Relaxed structures from a DFT study of a free-standing (101) film of 6 cation layers cut from tetragonal (P42/nmc) Hf0.5Zr0.5O2; indexed on a 3.6 × 3.6 × 5.2 Å cell, Hf and Zr in alternate planes, bare, doped with 2 N for O and 1 O vacancy per 45 Å² cell

They can include metastable forms, forms that only their symmetry keeps from distorting, and reference structures, such as a clean host or a free molecule. Many lattices were held, and may come from another functional. Learned potentials proposed many of the starting structures, and made any amorphous part.

A film (12 Hf, 2 N, 45 O and 12 Zr atoms), relaxed in r2SCAN+rVV10:
71
Lattice="7.1594 0 0 3.5797 6.2971 0 0 0 30.5" pbc="T T F"
O 3.598 0.242 7.021
O 7.189 0.241 7.015
O 5.378 3.734 7.211
O 8.955 3.738 7.209
Hf 3.588 4.656 7.847
Hf 7.17 4.655 7.846
Zr 1.782 1.413 7.926
Zr 5.361 1.424 7.93
O 3.581 2.329 8.508
O 7.161 2.321 8.513
O 5.383 5.835 8.757
O 8.969 5.84 8.752
O 3.59 4.445 9.913
O 7.177 4.445 9.909
O 1.796 1.679 10.159
O 5.369 1.68 10.161
Hf 3.581 2.563 10.752
Hf 7.163 2.56 10.756
Zr 5.375 5.681 10.81
Zr 8.956 5.681 10.809
O 3.584 0.264 11.399
O 7.167 0.271 11.386
O 5.385 3.784 11.644
O 8.959 3.781 11.644
O 3.589 2.369 12.833
O 7.173 2.366 12.839
O 5.374 5.932 13.148
O 8.961 5.934 13.136
Hf 3.589 0.504 13.717
Hf 7.166 0.503 13.726
Zr 5.376 3.644 13.727
Zr 8.96 3.633 13.722
O 3.582 4.49 14.335
O 7.174 4.502 14.317
O 1.807 1.763 14.61
O 5.377 1.756 14.587
O 3.611 0.32 15.78
O 7.153 0.32 15.775
O 5.389 3.897 16.064
O 8.946 3.9 16.112
Zr 5.378 1.604 16.642
Zr 1.799 1.641 16.69
Hf 3.592 4.742 16.689
Hf 7.159 4.759 16.653
O 3.611 2.479 17.235
O 7.143 2.449 17.32
O 5.365 6.008 17.483
O 8.987 6.05 17.574
O 7.138 4.613 18.709
O 3.629 4.589 18.765
O 1.807 1.821 19.022
O 5.378 1.82 19.234
Zr 5.391 5.83 19.512
Zr 8.986 5.922 19.65
Hf 7.191 2.758 19.687
Hf 3.551 2.709 19.787
O 3.494 0.37 20.402
O 7.298 0.362 20.419
O 8.91 3.969 20.363
O 5.469 4.075 20.614
O 7.315 2.577 21.744
N 3.473 2.646 21.808
O 8.982 5.948 21.829
Zr 9.004 3.966 22.406
Hf 3.719 0.71 22.624
Hf 7.071 0.678 22.643
Zr 5.339 3.592 22.687
O 7.085 4.81 23.116
O 3.68 4.878 23.198
O 1.807 0.933 23.26
N 5.418 1.677 23.485

A film (12 Hf, 2 N, 45 O and 12 Zr atoms), relaxed in r2SCAN+rVV10:
71
Lattice="7.1594 0 0 3.5797 6.2971 0 0 0 30.5" pbc="T T F"
O 3.581 0.205 7.023
O 7.16 0.205 7.02
O 5.37 3.699 7.212
O 8.948 3.696 7.214
Hf 3.58 4.618 7.849
Hf 7.159 4.617 7.85
Zr 1.788 1.382 7.931
Zr 5.368 1.378 7.93
O 3.58 2.29 8.512
O 7.157 2.286 8.515
O 5.368 5.8 8.756
O 8.951 5.799 8.757
O 3.579 4.408 9.914
O 7.16 4.408 9.913
O 1.791 1.642 10.16
O 5.367 1.64 10.164
Hf 3.579 2.526 10.752
Hf 7.158 2.523 10.756
Zr 5.368 5.643 10.81
Zr 8.948 5.644 10.813
O 3.576 0.227 11.399
O 7.16 0.233 11.388
O 5.37 3.745 11.644
O 8.947 3.742 11.644
O 3.578 2.33 12.833
O 7.161 2.327 12.838
O 5.364 5.892 13.147
O 8.951 5.894 13.135
Hf 3.579 0.465 13.715
Hf 7.156 0.464 13.724
Zr 5.364 3.603 13.726
Zr 8.948 3.592 13.72
O 3.571 4.451 14.333
O 7.163 4.462 14.316
O 1.793 1.721 14.606
O 5.365 1.715 14.585
O 3.598 0.28 15.778
O 7.142 0.28 15.773
O 5.377 3.856 16.06
O 8.933 3.858 16.107
Zr 5.365 1.562 16.641
Hf 7.148 4.718 16.648
Zr 1.786 1.599 16.686
Hf 3.579 4.7 16.684
O 3.598 2.438 17.231
O 7.131 2.408 17.317
O 5.352 5.966 17.479
O 8.973 6.006 17.568
O 7.125 4.571 18.705
O 3.613 4.548 18.761
O 1.794 1.779 19.016
O 5.364 1.777 19.226
Zr 5.378 5.787 19.508
Zr 8.974 5.877 19.642
Hf 7.178 2.715 19.682
Hf 3.538 2.667 19.782
O 3.481 0.328 20.396
O 7.285 0.32 20.413
O 8.896 3.925 20.358
O 5.454 4.03 20.608
O 7.299 2.533 21.74
N 3.459 2.603 21.803
O 8.968 5.905 21.822
Zr 8.989 3.923 22.401
Hf 7.056 0.634 22.637
Hf 3.704 0.665 22.617
Zr 5.324 3.546 22.681
O 7.071 4.767 23.108
O 3.665 4.834 23.193
O 1.792 0.887 23.252
N 5.403 1.632 23.48

A film (12 Hf, 2 N, 45 O and 12 Zr atoms), relaxed in r2SCAN+rVV10:
71
Lattice="7.1594 0 0 3.5797 6.2971 0 0 0 30.7" pbc="T T F"
O 6.677 6.056 7.011
O 7.166 0.328 7.091
O 9.177 3.575 7.228
O 5.385 3.554 7.628
Zr 1.945 1.167 7.87
Hf 7.416 4.44 7.974
Hf 3.609 4.695 8.02
Zr 5.708 1.499 8.193
O 8.967 5.769 8.69
O 3.663 1.708 8.812
O 7.475 2.384 8.757
O 4.929 5.964 9.149
O 3.169 4.057 9.918
O 7.161 4.605 9.985
O 5.694 1.514 10.296
O 1.845 1.646 10.928
Hf 3.827 2.387 10.922
Zr 9.088 5.598 10.862
Hf 7.294 2.726 11.021
Zr 5.613 5.804 11.116
O 5.399 3.766 11.612
O 3.89 0.355 11.672
O 3.634 5.969 11.816
O 8.495 4.043 12.089
O 6.735 2.058 12.894
O 3.581 2.61 12.959
O 5.672 5.83 13.29
Zr 5.49 3.613 13.809
Hf 0.244 0.407 13.921
O 8.983 5.966 13.899
Hf 3.684 0.736 14.009
Zr 9.183 3.823 14.083
O 1.807 1.796 14.597
O 3.87 4.66 14.648
O 7.199 3.989 14.778
O 4.901 2.067 15.068
O 3.133 0.08 15.878
O 7.148 0.625 15.936
O 9.234 3.85 16.26
Zr 1.897 1.636 16.803
O 5.394 3.996 16.877
Hf 7.388 4.715 16.88
Hf 3.672 5.047 16.981
Zr 5.574 1.86 17.058
O 8.943 6.11 17.537
O 7.43 2.686 17.619
O 3.607 2.007 17.76
O 1.27 0.096 18.047
O 3.141 4.415 18.874
O 7.164 4.94 18.924
O 5.648 1.869 19.25
Zr 9.036 5.957 19.693
O 1.803 2.017 19.854
Hf 3.798 2.741 19.954
Hf 7.25 3.076 19.967
Zr 5.542 6.155 20.046
O 5.358 4.109 20.479
O 3.848 0.661 20.617
O 7.064 0.149 20.77
O 8.525 4.468 21.067
O 6.873 2.565 21.898
N 3.642 2.882 22.03
N 5.539 6.088 22.152
Zr 5.386 4.132 22.655
Hf 7.303 0.721 22.787
Hf 3.49 1.016 22.765
Zr 8.983 3.904 22.999
O 5.346 0.713 23.363
O 3.541 5 23.542
O 1.724 1.903 23.68
O 7.163 4.467 23.689

A film (12 Hf, 2 N, 45 O and 12 Zr atoms), relaxed in r2SCAN+rVV10:
71
Lattice="7.1594 0 0 3.5797 6.2971 0 0 0 30.6" pbc="T T F"
O 10.244 6.028 6.984
O 3.572 0.299 7.066
O 5.583 3.546 7.203
O 8.95 3.526 7.6
Zr 5.511 1.138 7.843
Hf 3.821 4.411 7.949
Hf 7.175 4.666 7.994
Zr 2.113 1.47 8.168
O 3.88 2.355 8.731
O 5.373 5.74 8.666
O 7.228 1.68 8.786
O 8.497 5.935 9.123
O 6.738 4.031 9.893
O 3.567 4.575 9.961
O 2.099 1.487 10.27
Zr 5.496 5.57 10.837
O 5.411 1.62 10.901
Hf 7.393 2.359 10.897
Hf 3.699 2.697 10.999
Zr 9.178 5.777 11.091
O 0.296 0.326 11.645
O 8.965 3.739 11.591
O 7.201 5.947 11.791
O 4.904 4.015 12.064
O 3.142 2.031 12.873
O 7.147 2.578 12.934
O 9.237 5.803 13.267
Zr 9.054 3.587 13.787
Hf 3.808 0.377 13.903
O 5.389 5.941 13.873
Hf 7.249 0.708 13.982
Zr 5.59 3.796 14.057
O 5.37 1.768 14.572
O 7.432 4.632 14.611
O 3.607 3.966 14.754
O 1.304 2.039 15.045
O 6.703 0.061 15.856
O 3.56 0.597 15.926
O 5.644 3.821 16.235
Zr 5.462 1.61 16.773
O 8.961 3.967 16.835
Hf 3.797 4.687 16.85
Zr 1.978 1.833 17.031
Hf 7.239 5.017 16.986
O 5.332 6.09 17.513
O 3.835 2.651 17.603
O 7.158 1.995 17.768
O 4.884 0.063 18.032
O 6.719 4.397 18.84
O 3.565 4.885 18.899
O 2.035 1.846 19.207
Zr 5.392 5.962 19.689
O 5.324 1.976 19.884
Hf 7.322 2.669 19.914
Hf 3.6 3.067 19.94
Zr 9.093 6.111 20.026
N 8.878 4.053 20.57
N 7.379 0.561 20.727
O 3.417 0.245 20.815
O 5.101 4.335 20.963
O 3.415 2.698 22.029
O 7.166 2.789 22.081
O 8.956 6.026 22.223
Zr 8.877 3.995 22.545
Hf 3.607 0.735 22.8
Hf 7.085 0.778 22.791
Zr 5.293 3.802 22.882
O 3.73 4.984 23.429
O 6.918 5.001 23.394
O 1.765 1.179 23.501
O 5.298 1.8 23.616

A film (12 Hf, 2 N, 45 O and 12 Zr atoms), relaxed in r2SCAN+rVV10:
71
Lattice="7.1594 0 0 3.5797 6.2971 0 0 0 30.7" pbc="T T F"
O 10.222 6.046 7.023
O 3.551 0.318 7.107
O 5.563 3.564 7.243
O 8.929 3.544 7.641
Zr 5.491 1.157 7.884
Hf 3.801 4.43 7.988
Hf 7.154 4.685 8.035
Zr 2.092 1.49 8.209
O 5.353 5.759 8.704
O 7.207 1.696 8.827
O 3.861 2.374 8.773
O 8.476 5.954 9.164
O 6.716 4.047 9.933
O 3.548 4.595 10
O 2.079 1.505 10.311
O 5.389 1.637 10.947
Hf 7.372 2.378 10.943
Zr 5.475 5.589 10.874
Hf 3.679 2.718 11.036
Zr 9.161 5.795 11.129
O 8.945 3.76 11.628
O 0.276 0.344 11.687
O 7.18 5.962 11.829
O 4.885 4.033 12.104
O 3.111 2.051 12.907
O 7.13 2.599 12.979
O 9.214 5.819 13.306
Zr 9.032 3.607 13.832
Hf 3.789 0.403 13.923
O 5.369 5.964 13.918
Hf 7.225 0.723 14.033
Zr 5.557 3.819 14.104
O 5.353 1.789 14.6
O 7.407 4.661 14.671
O 3.584 3.978 14.781
O 1.27 2.06 15.096
O 6.669 0.08 15.911
O 3.55 0.647 15.941
O 5.622 3.819 16.294
Zr 5.434 1.634 16.8
O 8.927 3.982 16.876
Hf 3.767 4.716 16.955
Hf 7.219 5.06 16.958
Zr 1.951 1.864 17.077
O 5.361 6.112 17.513
O 3.806 2.657 17.676
O 7.125 1.988 17.838
O 4.797 0.103 18.071
O 6.726 4.424 18.865
N 3.544 4.968 18.988
O 1.982 1.84 19.27
Zr 5.387 5.927 19.664
Hf 7.289 2.729 19.923
O 5.343 1.95 19.977
Hf 3.588 3.105 19.957
Zr 9.113 6.073 19.998
N 8.845 4.05 20.62
O 7.414 0.588 20.826
O 3.375 0.227 20.873
O 5.142 4.336 21.011
O 3.428 2.723 22.098
O 7.175 2.765 22.118
O 8.997 6.043 22.209
Zr 8.877 4.003 22.583
Hf 3.621 0.73 22.803
Hf 7.078 0.79 22.887
Zr 5.306 3.801 22.917
O 6.957 4.992 23.424
O 1.776 1.16 23.531
O 3.75 5.013 23.481
O 5.335 1.786 23.677

A film (12 Hf, 2 N, 45 O and 12 Zr atoms), relaxed in r2SCAN+rVV10:
71
Lattice="7.1594 0 0 3.5797 6.2971 0 0 0 30.3" pbc="T T F"
O 3.599 0.208 7.01
O 7.186 0.208 7.011
O 5.418 3.702 7.206
O 8.997 3.702 7.206
Hf 3.625 4.623 7.841
Hf 7.206 4.623 7.841
Zr 1.86 1.383 7.921
Zr 5.44 1.389 7.922
O 3.637 2.291 8.504
O 7.215 2.292 8.504
O 5.404 5.803 8.75
O 8.983 5.807 8.745
O 3.617 4.413 9.904
O 7.202 4.413 9.904
O 1.845 1.647 10.154
O 5.425 1.646 10.155
Hf 3.635 2.53 10.748
Hf 7.216 2.53 10.748
Zr 5.421 5.65 10.803
Zr 9.001 5.651 10.799
O 3.63 0.234 11.386
O 7.211 0.234 11.386
O 5.412 3.752 11.637
O 8.992 3.751 11.636
O 3.624 2.334 12.827
O 7.207 2.334 12.827
O 5.419 5.903 13.14
O 8.999 5.899 13.129
Hf 3.633 0.47 13.713
Hf 7.205 0.47 13.713
Zr 5.417 3.613 13.718
Zr 8.997 3.612 13.71
O 3.624 4.464 14.315
O 7.211 4.464 14.315
O 1.836 1.732 14.592
O 5.416 1.728 14.58
O 3.661 0.284 15.771
O 7.173 0.284 15.771
O 5.418 3.865 16.069
O 8.997 3.881 16.108
Zr 5.418 1.57 16.64
Zr 1.838 1.615 16.651
Hf 3.638 4.719 16.683
Hf 7.197 4.719 16.683
O 3.644 2.426 17.268
O 7.191 2.425 17.269
O 5.417 6.006 17.471
O 8.998 6.021 17.608
O 3.707 4.534 18.732
O 7.128 4.535 18.732
O 1.838 1.863 18.953
O 5.417 1.896 19.138
Zr 5.417 5.867 19.508
Hf 3.585 2.67 19.684
Hf 7.25 2.67 19.682
Zr 8.997 5.968 19.675
N 3.544 0.443 20.429
N 7.29 0.443 20.429
O 8.997 3.942 20.401
O 5.417 4.067 20.68
O 3.488 2.679 21.831
O 7.347 2.679 21.831
O 8.997 5.859 21.993
Zr 8.996 3.918 22.4
Hf 3.687 0.653 22.483
Hf 7.148 0.653 22.483
Zr 5.418 3.707 22.635
O 1.838 1.003 23.197
O 3.805 4.871 23.181
O 7.031 4.871 23.182
O 5.418 1.705 23.29

A film (12 Hf, 2 N, 45 O and 12 Zr atoms), relaxed in r2SCAN+rVV10:
71
Lattice="7.1594 0 0 3.5797 6.2971 0 0 0 30.5" pbc="T T F"
O 7.127 1.082 6.978
O 3.576 0.429 7.303
O 5.455 3.732 7.26
O 8.804 3.753 7.272
Zr 1.658 1.55 8.028
Zr 5.429 1.546 8.01
Hf 3.558 4.518 7.977
Hf 7.119 4.796 7.968
O 3.548 2.619 8.583
O 5.042 5.846 8.6
O 9.256 5.852 8.637
O 7.127 2.614 9.006
O 7.141 5.164 10.02
O 5.082 1.397 10.244
O 3.559 4.539 10.157
O 2 1.426 10.251
Hf 3.56 2.608 10.831
Zr 9.02 5.652 10.806
Zr 5.279 5.637 10.866
Hf 7.15 2.434 11.047
O 7.144 0.429 11.368
O 5.478 3.589 11.538
O 8.772 3.664 11.591
O 3.488 2.157 12.753
N 5.511 5.879 12.924
O 8.824 6.059 12.861
O 7.121 2.306 13.105
Hf 7.268 0.289 13.739
Zr 8.981 3.483 13.838
Zr 5.414 3.666 13.813
Hf 3.589 0.422 13.954
N 3.546 4.488 14.26
O 7.258 4.544 14.413
O 1.877 1.61 14.686
O 5.165 1.715 14.703
O 7.159 0.309 15.81
O 3.54 0.232 16.002
O 8.944 3.746 16.145
O 5.415 3.87 16.079
Zr 5.356 1.499 16.729
Hf 3.585 4.697 16.671
Zr 1.799 1.503 16.799
Hf 7.201 4.631 16.762
O 3.605 2.432 17.326
O 7.129 2.39 17.362
O 5.278 5.904 17.63
O 9.006 5.894 17.577
O 3.558 4.496 18.805
O 7.195 4.509 18.814
O 5.341 1.701 19.093
O 1.796 1.778 19.052
Hf 7.128 2.599 19.636
Hf 3.577 2.635 19.668
Zr 5.318 5.703 19.7
Zr 8.948 5.733 19.703
O 3.527 0.301 20.317
O 7.157 0.372 20.283
O 5.379 3.813 20.514
O 9.012 3.843 20.581
O 3.663 2.409 21.731
O 7.18 2.476 21.678
O 5.303 5.925 21.943
O 8.94 6.043 21.932
Hf 3.473 0.484 22.468
Hf 7.111 0.642 22.532
Zr 5.372 3.606 22.637
Zr 8.983 3.635 22.641
O 7.175 4.637 23.226
O 3.563 4.553 23.285
O 1.818 1.699 23.406
O 5.577 1.786 23.522

A film (12 Hf, 2 N, 45 O and 12 Zr atoms), relaxed in r2SCAN+rVV10:
71
Lattice="7.1594 0 0 3.5797 6.2971 0 0 0 30.8" pbc="T T F"
O 7.208 1.07 7.022
O 3.62 0.394 7.336
O 5.51 3.723 7.273
O 8.873 3.722 7.331
Zr 5.502 1.516 8.047
Hf 3.622 4.478 8.035
Hf 7.17 4.758 8.002
Zr 1.751 1.514 8.056
O 3.638 2.575 8.61
O 5.099 5.807 8.66
O 9.334 5.839 8.686
O 7.157 2.628 9.033
O 7.208 5.196 10.043
O 3.602 4.5 10.228
O 2.016 1.424 10.257
O 5.188 1.377 10.302
Hf 3.622 2.548 10.904
Zr 5.352 5.593 10.898
Zr 9.072 5.626 10.872
Hf 7.195 2.366 11.042
O 7.237 0.375 11.463
O 5.567 3.568 11.558
O 8.734 3.663 11.636
N 3.444 2.079 12.818
O 8.88 6.118 12.921
N 5.622 5.787 12.988
O 7.14 2.256 13.158
Hf 0.196 0.237 13.729
Zr 1.938 3.26 13.774
Zr 5.511 3.641 13.786
O 3.588 4.459 13.865
Hf 3.653 0.403 14.004
O 7.403 4.451 14.486
O 1.771 1.423 14.807
O 5.073 1.874 14.894
O 10.379 6.261 15.707
O 5.398 4.29 15.985
O 2.112 3.687 16.076
O 3.588 0.218 16.175
Hf 7.389 4.482 16.625
Zr 5.523 1.296 16.757
Zr 2.043 1.614 16.87
O 7.238 2.385 16.887
Hf 3.709 4.697 16.976
O 3.889 2.509 17.486
O 8.981 5.681 17.771
O 4.927 6.239 17.869
O 6.769 4.28 18.657
O 1.866 2.32 18.996
O 5.706 1.683 19.098
O 3.624 4.524 19.15
Hf 3.851 2.514 19.644
Zr 5.543 5.59 19.737
O 3.664 0.401 19.811
Zr 9.206 5.914 19.827
Hf 7.306 2.724 19.916
O 0.329 0.513 20.471
O 5.401 3.695 20.761
O 8.52 4.248 20.855
O 3.199 2.362 21.608
O 5.461 0.294 21.991
O 5.719 5.948 21.987
O 7.19 2.524 22.069
Hf 0.358 0.515 22.536
Zr 8.981 3.637 22.769
Zr 5.61 3.851 22.813
Hf 3.724 0.856 22.865
O 3.617 4.805 23.142
O 7.381 4.739 23.556
O 1.813 1.657 23.653
O 4.859 2.256 23.778

A film (12 Hf, 2 N, 45 O and 12 Zr atoms), relaxed in r2SCAN+rVV10:
71
Lattice="7.1594 0 0 3.5797 6.2971 0 0 0 30.4" pbc="T T F"
O 3.562 0.309 7.036
O 7.178 0.31 6.989
O 5.367 3.796 7.189
O 8.92 3.798 7.199
Hf 3.566 4.727 7.838
Hf 7.145 4.708 7.828
Zr 1.76 1.467 7.928
Zr 5.336 1.491 7.914
O 3.567 2.423 8.476
O 7.128 2.371 8.529
O 8.977 5.902 8.726
O 5.328 5.881 8.751
O 3.551 4.51 9.927
O 7.17 4.517 9.879
O 1.792 1.739 10.136
O 5.322 1.713 10.147
Hf 3.563 2.626 10.73
Hf 7.126 2.619 10.744
Zr 5.339 5.713 10.812
Zr 8.935 5.738 10.782
O 3.548 0.291 11.422
O 7.146 0.37 11.353
O 5.403 3.829 11.62
O 8.901 3.812 11.618
O 3.64 2.437 12.793
O 7.1 2.437 12.863
O 5.304 5.922 13.13
O 8.965 5.953 13.091
Hf 3.552 0.546 13.637
Hf 7.139 0.555 13.712
Zr 8.883 3.702 13.674
Zr 5.344 3.641 13.789
O 7.143 4.628 14.299
O 1.815 1.79 14.438
O 3.506 4.451 14.408
O 5.353 1.713 14.602
O 7.327 0.3 15.736
O 3.499 0.437 15.738
O 8.802 3.798 16.046
N 5.398 3.844 16.182
Zr 1.764 1.621 16.495
Hf 3.493 4.655 16.604
Hf 7.108 4.893 16.596
Zr 5.244 1.756 16.703
O 8.967 5.987 17.327
N 3.424 2.469 17.52
O 7.291 2.223 17.644
O 5.499 6.157 17.67
O 7.294 4.641 18.819
O 3.485 4.733 18.865
O 5.356 1.586 19.089
Zr 8.948 5.849 19.386
Hf 3.665 2.69 19.586
Hf 7.062 2.67 19.64
Zr 5.372 5.714 19.595
O 3.327 0.643 20.21
O 7.427 0.646 20.23
O 5.37 3.767 20.272
O 8.952 3.215 20.359
O 8.948 5.775 21.439
O 3.847 2.519 21.828
O 6.893 2.52 21.805
O 5.389 5.702 21.861
Hf 3.691 0.49 22.39
Hf 7.073 0.485 22.405
Zr 8.956 3.524 22.467
Zr 5.372 3.805 22.495
O 1.779 1.573 23.121
O 3.452 4.676 23.17
O 7.304 4.655 23.178
O 5.382 1.049 23.411

A film (12 Hf, 2 N, 45 O and 12 Zr atoms), relaxed in r2SCAN+rVV10:
71
Lattice="7.1594 0 0 3.5797 6.2971 0 0 0 30.4" pbc="T T F"
O 7.168 1.151 6.976
O 3.586 0.464 7.292
O 5.489 3.804 7.259
O 8.847 3.804 7.258
Zr 1.707 1.603 8.02
Zr 5.473 1.605 8.02
Hf 3.588 4.545 7.973
Hf 7.169 4.843 7.956
O 3.588 2.648 8.555
O 5.045 5.906 8.628
O 9.288 5.906 8.627
O 7.168 2.683 8.994
O 7.167 5.255 9.998
O 3.587 4.561 10.146
O 2.031 1.474 10.262
O 5.146 1.475 10.262
Zr 5.283 5.686 10.795
Zr 9.051 5.686 10.795
Hf 3.588 2.646 10.91
Hf 7.167 2.458 11.034
O 7.167 0.443 11.377
O 5.55 3.71 11.56
O 8.783 3.71 11.56
N 3.587 2.283 12.88
O 5.525 6.04 12.854
O 8.809 6.039 12.855
O 7.166 2.324 13.065
Zr 5.301 3.485 13.811
Zr 9.032 3.486 13.811
Hf 3.588 0.442 13.931
Hf 7.168 0.387 13.853
N 3.587 4.591 14.283
O 7.166 4.538 14.388
O 1.792 1.555 14.694
O 5.381 1.555 14.695
O 7.167 0.283 15.92
O 3.587 0.251 15.973
O 5.377 3.733 16.09
O 8.955 3.733 16.09
Hf 3.586 4.65 16.669
Hf 7.166 4.608 16.691
Zr 1.793 1.455 16.8
Zr 5.378 1.455 16.8
O 3.586 2.38 17.352
O 7.166 2.382 17.367
O 5.349 5.831 17.589
O 8.981 5.831 17.589
O 3.585 4.459 18.803
O 7.165 4.47 18.793
O 1.797 1.678 19.063
O 5.373 1.678 19.063
Hf 3.585 2.582 19.633
Hf 7.165 2.583 19.646
Zr 5.372 5.662 19.692
Zr 8.957 5.662 19.692
O 3.585 0.281 20.3
O 7.165 0.291 20.296
O 5.385 3.764 20.526
O 8.942 3.765 20.526
O 3.584 2.399 21.687
O 7.164 2.391 21.699
O 5.372 5.915 21.921
O 8.958 5.915 21.922
Hf 3.586 0.512 22.478
Hf 7.166 0.504 22.482
Zr 5.373 3.562 22.624
Zr 8.953 3.562 22.624
O 3.584 4.537 23.243
O 7.164 4.537 23.239
O 1.8 1.663 23.424
O 5.365 1.663 23.424

A film (12 Hf, 2 N, 45 O and 12 Zr atoms), relaxed in r2SCAN+rVV10:
71
Lattice="7.1594 0 0 3.5797 6.2971 0 0 0 30.4" pbc="T T F"
O 3.6 0.369 6.996
O 7.162 0.369 6.999
O 5.383 3.857 7.174
O 8.965 3.855 7.175
Hf 3.595 4.775 7.812
Hf 7.173 4.776 7.814
Zr 1.808 1.542 7.911
Zr 5.387 1.529 7.908
O 3.594 2.455 8.489
O 7.176 2.459 8.485
O 5.385 5.949 8.715
O 8.959 5.942 8.726
O 3.597 4.573 9.884
O 7.169 4.572 9.888
O 1.803 1.782 10.125
O 5.386 1.783 10.121
Hf 3.597 2.683 10.722
Hf 7.173 2.682 10.721
Zr 5.383 5.77 10.776
Zr 8.963 5.764 10.781
O 3.595 0.394 11.367
O 7.171 0.391 11.37
O 5.379 3.874 11.599
O 8.965 3.867 11.603
O 3.634 2.503 12.82
O 7.133 2.505 12.817
O 5.384 5.977 13.051
O 8.961 5.996 13.08
Hf 3.583 0.595 13.612
Hf 7.181 0.595 13.612
Zr 5.381 3.697 13.722
Zr 8.96 3.735 13.757
O 3.612 4.646 14.312
O 7.151 4.645 14.315
O 1.8 1.759 14.391
O 5.385 1.779 14.541
O 3.545 0.472 15.72
O 7.22 0.469 15.722
N 8.961 3.798 16.027
N 5.381 3.827 16.242
Zr 1.803 1.679 16.451
Hf 3.549 4.852 16.533
Hf 7.212 4.855 16.532
Zr 5.381 1.74 16.606
O 8.961 6.037 17.351
O 3.455 2.222 17.639
O 7.309 2.22 17.639
O 5.386 6.171 17.626
O 3.472 4.636 18.793
O 7.292 4.635 18.794
O 5.382 1.57 19.14
Zr 8.96 5.812 19.377
Zr 5.382 5.698 19.534
Hf 3.698 2.657 19.632
Hf 7.067 2.656 19.631
O 3.328 0.604 20.204
O 7.436 0.603 20.205
O 5.382 3.771 20.273
O 8.962 3.195 20.351
O 8.961 5.751 21.434
O 3.867 2.488 21.797
O 6.899 2.489 21.796
O 5.384 5.69 21.87
Hf 3.691 0.459 22.384
Hf 7.072 0.457 22.383
Zr 8.962 3.498 22.462
Zr 5.384 3.796 22.487
O 1.804 1.561 23.117
O 3.458 4.631 23.163
O 7.307 4.63 23.165
O 5.383 1.017 23.404

A film (12 Hf, 2 N, 45 O and 12 Zr atoms), relaxed in r2SCAN+rVV10:
71
Lattice="7.1594 0 0 3.5797 6.2971 0 0 0 30.6" pbc="T T F"
O 3.599 0.39 7.049
O 4.103 6.105 6.98
O 8.756 3.649 7.182
O 5.388 3.608 7.587
Zr 1.679 1.187 7.869
Hf 3.348 4.497 7.933
Hf 7.164 4.748 7.979
Zr 5.058 1.562 8.14
O 8.967 5.833 8.63
O 3.294 2.45 8.72
O 7.099 1.763 8.78
O 5.867 6.005 9.131
O 7.643 4.101 9.874
O 3.588 4.67 9.959
O 5.056 1.553 10.241
Zr 8.847 5.661 10.783
O 1.762 1.698 10.894
Hf 6.936 2.439 10.863
Hf 3.47 2.779 10.966
Zr 5.131 5.855 11.158
O 5.386 3.783 11.513
O 6.836 0.444 11.652
O 7.174 6.028 11.79
O 9.457 4.113 12.075
O 4.02 2.135 12.871
O 7.189 2.699 12.937
N 5.09 5.818 13.278
Zr 5.291 3.697 13.71
Hf 3.346 0.427 13.829
Hf 7.119 0.775 13.946
O 8.965 5.996 13.934
Zr 8.784 3.888 14.029
O 1.815 1.853 14.558
O 6.93 4.677 14.712
O 3.6 3.956 14.876
O 5.897 2.148 15.091
O 0.432 0.144 15.913
O 3.617 0.658 15.913
O 8.708 3.88 16.298
Zr 1.776 1.715 16.68
Hf 3.435 4.688 16.849
Hf 7.122 5.117 16.851
Zr 5.253 1.862 16.98
O 5.433 4.009 17.016
O 9.001 6.085 17.515
N 3.392 2.59 17.751
O 7.332 2.182 17.887
O 2.157 0.103 17.968
O 7.386 4.724 19.055
O 3.525 4.866 19.088
O 5.37 1.68 19.297
Zr 8.993 5.956 19.643
Hf 3.689 2.797 19.802
Hf 7.107 2.76 19.845
Zr 5.419 5.817 19.823
O 3.38 0.742 20.47
O 7.457 0.738 20.467
O 5.413 3.858 20.475
O 8.992 3.3 20.588
O 8.992 5.848 21.67
O 6.938 2.624 22.021
O 3.878 2.633 22.061
O 5.429 5.79 22.074
Hf 3.714 0.597 22.62
Hf 7.121 0.584 22.635
Zr 8.996 3.635 22.692
Zr 5.415 3.895 22.71
O 1.82 1.662 23.341
O 3.494 4.786 23.404
O 7.343 4.758 23.408
O 5.422 1.158 23.62
